Relaxed surfaces of CdS2NbTa2P2 (Pmn21)

Miller indices refer to the conventional cell with roughly a = 3.3 Å, b = 15.4 Å, c = 5.7 Å. A slab's termination, or an adsorbate's site, needn't be the most stable one. Unless it was free, the lattice is the bulk crystal's, which may come from another functional.

A (010) slab (2 Cd, 2 Nb, 4 P, 4 S and 4 Ta atoms), relaxed in r2SCAN with the first 6 atoms held:
16
Lattice="3.3091 0 0 0 5.7279 0 0 0 27.5139" pbc="T T F"
Nb 1.655 2.869 11.847
Ta 0 5.723 11.839
P 1.655 0.95 13.515
P 0 3.823 13.519
Ta 0 0 15.172
Ta 1.655 2.864 15.168
Cd 1.655 0.947 7.538
Cd 0 3.814 7.541
S 1.655 0.948 10.275
S 0 3.826 10.27
P 1.655 0.96 16.819
P 0 3.814 16.82
Nb 0 0.005 18.513
Ta 1.655 2.86 18.531
S 1.655 0.963 20.074
S 0 3.81 20.07

A (111) slab (8 Cd, 8 Nb, 16 P, 16 S and 16 Ta atoms), relaxed in r2SCAN with the first 22 atoms held:
64
Lattice="6.6151 0 0 1.6553 15.6955 0 0 0 26.3086" pbc="T T F"
P 1.651 6.134 11.372
P 4.965 6.137 11.377
Nb 3.312 4.319 12.011
Ta 6.611 4.312 12.004
P 1.658 9.384 11.979
P 4.958 9.388 11.976
Ta 3.308 7.584 12.615
Ta 6.615 7.588 12.616
S 1.661 12.572 12.573
S 4.955 12.567 12.565
Cd 1.655 15.343 13.084
Cd 4.962 15.351 13.086
Ta 3.303 10.862 13.221
Nb 6.62 10.853 13.224
S 3.313 2.425 13.604
S 6.607 2.432 13.597
P 3.31 5.614 14.194
P 6.61 5.611 14.189
Nb 1.657 3.796 14.828
Ta 4.955 3.789 14.822
P 3.303 8.865 14.793
P 6.617 8.861 14.797
S 3.296 3.596 7.821
S 6.626 3.604 7.809
P 3.304 6.684 8.525
P 6.618 6.686 8.526
Cd 3.303 1.306 8.901
Cd 6.62 1.322 8.909
P 3.31 9.891 9.138
P 6.612 9.895 9.143
Ta 1.652 4.883 9.161
Nb 4.962 4.897 9.164
S 3.319 12.979 9.559
S 6.604 12.982 9.578
Ta 1.654 8.116 9.809
Ta 4.961 8.108 9.805
Nb 1.657 11.346 10.392
Ta 4.959 11.362 10.393
Cd 3.307 15.292 10.616
Cd 6.618 15.304 10.614
S 1.645 2.996 10.746
S 4.97 2.991 10.748
Cd 6.618 14.727 15.317
Cd 3.307 14.769 15.345
Ta 1.654 7.05 15.405
Ta 4.961 7.062 15.444
S 3.319 11.997 15.468
S 6.599 11.999 15.471
Ta 1.642 10.307 16.106
Nb 4.973 10.267 16.184
S 5.021 1.815 16.52
S 1.635 1.833 16.678
P 1.659 5.055 16.936
P 4.957 5.159 17.023
Ta 3.401 3.322 17.366
P 1.643 8.292 17.535
Nb 6.56 3.416 17.602
P 4.959 8.196 17.669
Ta 3.16 6.512 18.158
Ta 6.755 6.514 18.153
S 1.701 11.434 18.409
Ta 6.63 9.782 18.612
S 4.887 11.396 18.557
Nb 3.242 9.53 18.856

A (113) slab (14 Cd, 14 Nb, 28 P, 28 S and 28 Ta atoms), relaxed in r2SCAN with the first 42 atoms held:
112
Lattice="11.4612 0 0 2.8662 15.5201 0 0 0 26.4096" pbc="T T F"
Nb 5.733 4.368 11.21
Ta 11.459 4.36 11.2
P 1.908 6.027 11.38
P 7.643 6.03 11.387
Ta 5.731 7.67 11.56
Ta 11.461 7.674 11.56
P 1.912 9.313 11.739
P 7.639 9.317 11.733
Ta 5.728 10.985 11.91
Nb 11.464 10.975 11.918
S 7.637 12.533 12.074
S 13.375 12.537 12.088
Cd 7.641 15.348 12.383
Cd 13.372 15.34 12.382
S 4.779 2.629 12.69
S 10.501 2.636 12.677
Ta 8.592 4.184 12.845
Nb 2.867 4.191 12.855
P 4.777 5.854 13.032
P 10.503 5.851 13.024
Ta 2.864 7.494 13.204
Ta 8.595 7.498 13.204
P 4.773 9.141 13.377
P 10.507 9.137 13.383
Ta 2.862 10.808 13.555
Nb 8.598 10.799 13.563
S 4.771 12.357 13.718
S 10.509 12.361 13.733
Cd 4.775 15.172 14.027
Cd 10.506 15.164 14.027
S 1.912 2.453 14.334
S 7.635 2.46 14.321
Ta 5.726 4.008 14.489
Nb 11.462 4.015 14.499
P 1.91 5.677 14.676
P 7.637 5.675 14.669
Ta 5.729 7.322 14.849
Ta 11.459 7.317 14.848
P 1.906 8.965 15.021
P 7.641 8.961 15.028
Nb 5.731 10.623 15.207
Ta 11.457 10.632 15.199
S 1.903 3.213 7.503
S 7.614 3.007 7.618
P 1.961 6.363 7.917
P 7.724 6.379 7.874
Ta 6.07 4.558 8.215
Nb 11.563 4.664 8.214
P 1.977 9.7 8.23
P 7.718 9.714 8.261
S 13.364 13.012 8.508
Ta 6.023 7.981 8.638
Ta 11.732 7.98 8.644
S 7.65 12.938 8.558
Cd 1.818 0.991 8.653
Nb 5.901 11.333 8.914
Ta 11.747 11.356 8.972
S 10.468 2.891 9.408
S 4.677 2.953 9.355
Ta 2.796 4.547 9.499
Nb 8.57 4.505 9.537
P 4.721 6.175 9.704
P 10.421 6.201 9.746
Cd 7.192 15.205 9.659
Cd 13.449 15.315 9.664
Ta 2.801 7.853 9.872
Ta 8.525 7.852 9.878
P 4.705 9.502 10.079
P 10.431 9.525 10.064
Nb 2.825 11.175 10.23
Ta 8.533 11.186 10.211
S 10.431 12.769 10.4
S 4.732 12.748 10.462
S 1.902 2.818 11.034
S 7.637 2.784 11.055
Cd 7.658 0.017 11.244
Cd 4.681 15.422 11.252
Cd 7.631 14.985 15.155
Cd 13.287 15.063 15.155
S 7.634 12.21 15.365
S 13.365 12.172 15.361
S 4.713 2.221 15.952
S 10.454 2.246 15.996
Ta 2.823 3.811 16.16
Nb 8.539 3.814 16.215
P 4.699 5.487 16.32
P 10.432 5.474 16.345
Ta 8.517 7.129 16.527
Ta 2.804 7.15 16.536
P 4.726 8.813 16.705
P 10.41 8.794 16.671
Cd 4.296 15.316 16.745
Cd 10.642 15.252 16.752
Nb 2.808 10.442 16.924
Ta 8.553 10.495 16.868
S 4.697 12.053 17.045
S 10.453 12.093 16.994
Ta 11.752 3.656 17.437
Nb 5.869 3.648 17.504
Ta 6.02 6.998 17.772
Ta 11.731 7.018 17.762
Cd 13.276 14.004 17.776
S 1.959 2.025 17.894
S 7.588 2.031 17.855
P 1.999 5.297 18.164
P 7.698 5.271 18.156
Nb 11.595 10.34 18.183
Ta 6.049 10.43 18.188
P 1.959 8.614 18.507
P 7.723 8.618 18.514
S 7.641 11.958 18.777
S 13.353 11.802 18.946

A (011) slab (4 Cd, 4 Nb, 8 P, 8 S and 8 Ta atoms), relaxed in r2SCAN with the first 12 atoms held:
32
Lattice="3.3091 0 0 0 16.4605 0 0 0 25.3757" pbc="T T F"
S 1.655 14.139 10.845
S 0 3.977 11.563
Ta 0 9.225 11.66
P 1.655 11.109 11.974
Cd 0 1.325 12.556
Nb 0 6.114 12.82
P 1.655 8.012 13.132
Nb 1.655 13.34 13.192
S 0 15.147 13.543
S 1.655 4.974 14.264
Ta 1.655 10.225 14.343
P 0 12.105 14.668
Nb 0 4.309 7.693
P 1.655 6.139 7.708
Nb 1.655 11.306 7.968
S 0 13.103 8.056
S 1.655 2.877 8.773
Ta 1.655 8.238 9.051
P 0 10.081 9.295
Ta 1.655 5.089 10.074
Cd 1.655 0.469 10.421
P 0 7.03 10.459
Ta 0 12.334 10.451
Cd 1.655 1.685 14.956
Ta 1.655 7.099 15.501
P 0 9.01 15.919
Ta 0 14.311 15.868
Cd 0 3.616 16.401
S 1.655 16.023 16.426
Ta 0 11.261 16.877
S 0 6.087 17.05
P 1.655 12.948 17.355

A (113) slab (14 Cd, 14 Nb, 28 P, 28 S and 28 Ta atoms), relaxed in r2SCAN with the first 42 atoms held:
112
Lattice="11.4612 0 0 2.8662 15.5201 0 0 0 26.1165" pbc="T T F"
S 1.906 2.812 11.033
S 7.645 2.805 11.046
Nb 5.733 4.368 11.211
Ta 11.459 4.36 11.201
P 1.908 6.027 11.381
P 7.643 6.03 11.388
Ta 5.731 7.67 11.56
Ta 11.461 7.674 11.561
P 1.912 9.313 11.74
P 7.639 9.317 11.733
Ta 5.728 10.985 11.911
Nb 11.464 10.975 11.919
S 7.637 12.533 12.075
S 13.375 12.537 12.089
Cd 7.641 15.348 12.384
Cd 13.372 15.34 12.383
S 4.779 2.629 12.69
S 10.501 2.636 12.678
Ta 8.592 4.184 12.846
Nb 2.867 4.191 12.855
P 4.777 5.854 13.032
P 10.503 5.851 13.025
Ta 2.864 7.494 13.205
Ta 8.595 7.498 13.205
P 4.773 9.141 13.378
P 10.507 9.137 13.384
Ta 2.862 10.808 13.555
Nb 8.598 10.799 13.564
S 4.771 12.357 13.719
S 10.509 12.361 13.733
Cd 4.775 15.172 14.028
Cd 10.506 15.164 14.027
S 1.912 2.453 14.335
S 7.635 2.46 14.322
Ta 5.726 4.008 14.49
Nb 11.462 4.015 14.5
P 1.91 5.677 14.677
P 7.637 5.675 14.669
Ta 5.729 7.322 14.85
Ta 11.459 7.317 14.849
P 1.906 8.965 15.022
P 7.641 8.961 15.029
S 7.654 3.14 7.421
S 1.889 3.209 7.521
P 1.975 6.36 7.918
P 7.731 6.4 7.87
Nb 11.558 4.679 8.196
P 1.991 9.7 8.218
Ta 6.029 4.642 8.265
P 7.704 9.724 8.282
S 13.37 13.018 8.524
Ta 6.012 7.992 8.633
Ta 11.741 7.975 8.636
S 7.6 12.916 8.611
Cd 1.956 0.968 8.675
Cd 7.374 0.951 8.664
Nb 5.835 11.316 8.883
Ta 11.766 11.35 8.963
S 4.71 2.94 9.342
S 10.469 2.904 9.404
Ta 2.808 4.542 9.495
Nb 8.575 4.532 9.527
Cd 7.392 15.277 9.636
P 4.703 6.194 9.709
Cd 13.005 15.336 9.652
P 10.43 6.202 9.752
Ta 2.795 7.856 9.875
Ta 8.528 7.855 9.878
P 4.703 9.494 10.098
P 10.439 9.518 10.06
Nb 2.833 11.171 10.24
Ta 8.531 11.173 10.213
S 10.43 12.73 10.412
S 4.726 12.74 10.467
Cd 4.695 15.36 11.219
Cd 10.409 15.379 11.221
Cd 13.313 14.918 15.148
Cd 7.586 14.956 15.142
Nb 5.731 10.649 15.236
Ta 11.447 10.651 15.231
S 7.642 12.213 15.37
S 13.366 12.185 15.371
S 4.716 2.223 15.96
S 10.459 2.214 16.014
Ta 2.819 3.807 16.171
Nb 8.543 3.803 16.218
P 4.698 5.479 16.334
P 10.433 5.471 16.348
Ta 8.531 7.136 16.534
Ta 2.799 7.151 16.536
P 4.717 8.818 16.706
P 10.438 8.815 16.692
Cd 4.646 15.238 16.738
Cd 10.641 15.228 16.746
Nb 2.806 10.474 16.921
Ta 8.531 10.491 16.875
S 10.418 12.083 17.012
S 4.695 12.081 17.061
Ta 11.745 3.645 17.437
Nb 5.919 3.641 17.491
Ta 6.012 7.009 17.766
Ta 11.738 7.015 17.766
S 1.946 2.016 17.91
S 7.621 2.012 17.877
P 1.997 5.289 18.169
P 7.704 5.29 18.162
Ta 6.019 10.431 18.191
Nb 11.673 10.427 18.244
P 1.958 8.62 18.512
P 7.714 8.625 18.512
S 13.299 11.966 18.739
S 7.629 11.949 18.781

A (111) slab (8 Cd, 8 Nb, 16 P, 16 S and 16 Ta atoms), relaxed in r2SCAN with the first 24 atoms held:
64
Lattice="6.6151 0 0 1.6553 15.6955 0 0 0 26.1619" pbc="T T F"
Nb 3.312 4.319 11.492
Ta 6.611 4.312 11.485
P 1.658 9.384 11.46
P 4.958 9.388 11.457
S 4.955 12.567 12.045
Ta 3.308 7.584 12.095
Ta 6.615 7.588 12.096
S 1.661 12.572 12.054
Cd 1.655 15.343 12.565
Cd 4.962 15.351 12.566
Ta 3.303 10.862 12.701
Nb 6.62 10.853 12.705
S 3.313 2.425 13.084
S 6.607 2.432 13.078
P 3.31 5.614 13.674
P 6.61 5.611 13.67
Nb 1.657 3.796 14.309
Ta 4.955 3.789 14.302
P 3.303 8.865 14.274
P 6.617 8.861 14.277
Ta 1.652 7.061 14.912
Ta 4.96 7.065 14.913
S 3.3 12.044 14.862
S 6.621 12.049 14.871
S 6.673 3.672 7.268
P 3.297 6.446 8.023
P 6.605 6.825 8.017
P 3.306 9.875 8.596
P 6.607 9.882 8.632
Ta 1.476 4.921 8.71
Nb 5.121 4.913 8.687
S 3.316 12.97 8.962
S 6.601 12.979 8.986
Ta 1.675 8.117 9.302
Ta 4.924 8.107 9.301
Nb 1.654 11.343 9.862
Ta 4.954 11.357 9.862
S 1.659 2.985 10.17
S 4.969 2.982 10.173
Cd 3.31 15.121 10.27
Cd 6.613 15.147 10.269
P 1.639 6.143 10.878
P 4.971 6.138 10.867
Cd 3.361 14.873 14.926
Cd 6.572 14.868 14.945
Ta 1.642 10.333 15.563
Nb 4.969 10.321 15.586
S 1.642 1.904 15.936
S 4.968 1.917 15.915
P 1.707 5.05 16.486
P 4.912 5.101 16.563
Nb 6.615 3.366 16.992
P 4.946 8.25 17.049
P 1.661 8.35 17.043
Cd 1.688 13.999 17.142
Ta 3.311 3.211 17.16
Cd 4.935 15.485 17.424
Ta 6.698 6.556 17.55
Ta 3.211 6.601 17.677
S 4.917 11.51 17.905
S 1.684 11.422 17.976
Ta 6.517 9.783 18.09
Nb 3.381 9.609 18.293
S 3.285 2.026 19.088

A (021) slab (6 Cd, 6 Nb, 12 P, 12 S and 12 Ta atoms), relaxed in r2SCAN with the first 20 atoms held:
48
Lattice="3.3091 0 0 0 19.2192 0 0 0 28.5973" pbc="T T F"
P 1.655 5.441 11.718
Nb 0 3.531 11.949
P 0 9.8 12.049
Ta 1.655 7.904 12.262
S 1.655 14.099 12.41
Ta 0 12.281 12.574
Cd 0 18.078 13.033
S 1.655 2.84 13.654
P 0 7.141 14.013
Ta 1.655 5.225 14.245
P 1.655 11.505 14.34
Ta 0 9.608 14.565
S 0 15.82 14.719
Nb 1.655 13.988 14.886
Cd 1.655 0.573 15.328
S 0 4.542 15.938
P 1.655 8.855 16.317
Nb 0 6.945 16.548
P 0 13.214 16.648
Ta 1.655 11.318 16.862
P 0 6.424 7.357
S 1.655 10.548 7.642
Ta 1.655 4.663 7.829
Ta 0 8.825 8.1
S 1.655 19.145 8.418
P 0 3.652 9.376
Ta 1.655 1.767 9.693
P 1.655 8.083 9.765
Ta 0 6.135 9.912
S 0 12.387 10.077
Cd 0 15.09 10.079
Nb 1.655 10.544 10.251
Cd 1.655 17.456 10.544
S 0 1.131 11.359
S 1.655 17.501 16.953
Ta 0 15.654 17.19
Cd 0 1.478 17.617
S 1.655 6.268 18.285
Cd 1.655 3.658 18.56
P 0 10.548 18.578
Ta 1.655 8.667 18.88
P 1.655 14.946 19.028
Ta 0 13.017 19.147
Nb 1.655 17.363 19.273
S 0 19.001 19.876
S 0 8.051 20.655
P 1.655 12.217 20.902
Nb 0 10.428 20.97

A (021) slab (10 Cd, 10 Nb, 20 P, 20 S and 20 Ta atoms), relaxed in r2SCAN with the first 20 atoms held:
80
Lattice="3.3091 0 0 0 19.2192 0 0 0 37.7956" pbc="T T F"
P 1.655 8.855 16.317
Nb 0 6.945 16.548
P 0 13.214 16.648
Ta 1.655 11.318 16.862
S 1.655 17.513 17.009
Ta 0 15.695 17.173
Cd 0 2.273 17.632
S 1.655 6.254 18.253
P 0 10.555 18.612
Ta 1.655 8.639 18.844
P 1.655 14.919 18.939
Ta 0 13.022 19.164
S 0 0.015 19.318
Nb 1.655 17.402 19.486
Cd 1.655 3.987 19.927
S 0 7.956 20.537
P 1.655 12.269 20.916
Nb 0 10.359 21.147
P 0 16.628 21.247
Ta 1.655 14.733 21.461
P 0 6.368 7.367
S 1.655 10.493 7.62
Ta 1.655 4.613 7.862
Ta 0 8.775 8.094
S 1.655 19.132 8.512
P 0 3.611 9.415
Ta 1.655 1.736 9.789
P 1.655 8.05 9.767
Ta 0 6.101 9.924
S 0 12.364 10.049
Nb 1.655 10.518 10.231
Cd 0 15.139 10.177
Cd 1.655 17.502 10.829
S 0 1.116 11.461
P 1.655 5.421 11.733
Nb 0 3.543 12
P 0 9.775 12.024
Ta 1.655 7.878 12.272
S 1.655 14.073 12.398
Ta 0 12.234 12.544
Cd 0 18.216 13.428
S 1.655 2.858 13.712
P 0 7.144 14.015
Ta 1.655 5.229 14.263
P 1.655 11.501 14.324
Ta 0 9.603 14.553
S 0 15.806 14.712
Nb 1.655 13.971 14.886
Cd 1.655 0.645 15.456
S 0 4.55 15.954
S 1.655 1.708 21.642
Ta 0 19.105 21.782
Cd 0 5.488 21.994
S 1.655 9.662 22.844
P 0 13.965 23.223
Ta 1.655 12.058 23.429
P 1.655 18.332 23.545
Ta 0 16.428 23.775
Cd 1.655 7.06 23.926
S 0 3.432 23.991
Nb 1.655 1.594 24.124
S 0 11.353 25.123
P 1.655 15.665 25.532
Nb 0 13.767 25.767
P 0 0.809 25.878
Cd 0 8.55 25.912
Ta 1.655 18.142 26.068
S 1.655 5.157 26.305
Ta 0 3.268 26.448
S 1.655 13.048 27.489
Cd 1.655 10.279 27.757
P 0 17.337 27.782
Ta 1.655 15.448 28.081
P 1.655 2.5 28.266
Ta 0 0.572 28.374
Nb 1.655 4.882 28.638
S 0 6.091 29.78
S 0 14.825 29.855
P 1.655 18.991 30.122
Nb 0 17.198 30.173
